Relaxed point defects in GaZn3Co12N3 (R-3m)

Each is one defect in a periodic cell, named by the atoms that it adds and removes. Nearby atoms may have rearranged, and its site needn't be the most stable one. Unless it was free, the lattice is the bulk crystal's, which may come from another functional.

One interstitial H atom (Co24Ga2HN6Zn6, net moment 26 μB), relaxed in r2SCAN with the lattice free:
39
Lattice="5.2134 -3.01 4.2473 0 -6.02 8.4946 5.2134 -9.03 0" pbc="T T T"
Co 6.519 -11.275 3.177
Ga 5.224 -9.033 3.24
Co 7.813 -9.034 3.177
Co 3.93 -6.79 3.177
Co 6.517 -6.79 3.177
Zn 2.583 -4.538 3.163
N 2.617 -7.528 4.24
N 0.01 -3.013 4.24
Co 5.224 -10.521 5.305
Zn 7.796 -10.518 5.317
Co 3.935 -8.289 5.305
Co 6.513 -8.289 5.305
Zn 5.224 -6.062 5.317
Co 2.599 -6.022 5.303
Co 1.306 -3.781 5.303
Co 3.966 -3.739 5.265
H 5.224 -9.033 6.363
N 2.617 -4.518 6.363
Co 9.142 -14.285 7.424
Zn 5.224 -12.003 7.41
Co 7.848 -12.044 7.424
Co 3.935 -9.777 7.421
Co 6.513 -9.777 7.421
Zn 2.651 -7.548 7.41
Co 5.224 -7.544 7.421
Co 1.268 -5.297 7.462
N 2.617 -10.538 8.487
Co 5.224 -13.601 9.512
Co 3.93 -11.276 9.55
Co 6.517 -11.276 9.55
Co 2.634 -9.032 9.55
Ga 5.224 -9.033 9.487
Co 3.928 -6.791 9.55
Co 1.268 -6.749 9.512
Zn 7.864 -13.528 9.564
N 5.224 -12.043 10.611
N 2.617 -7.528 10.611
Co 5.224 -10.485 11.709
Co 3.966 -8.307 11.709
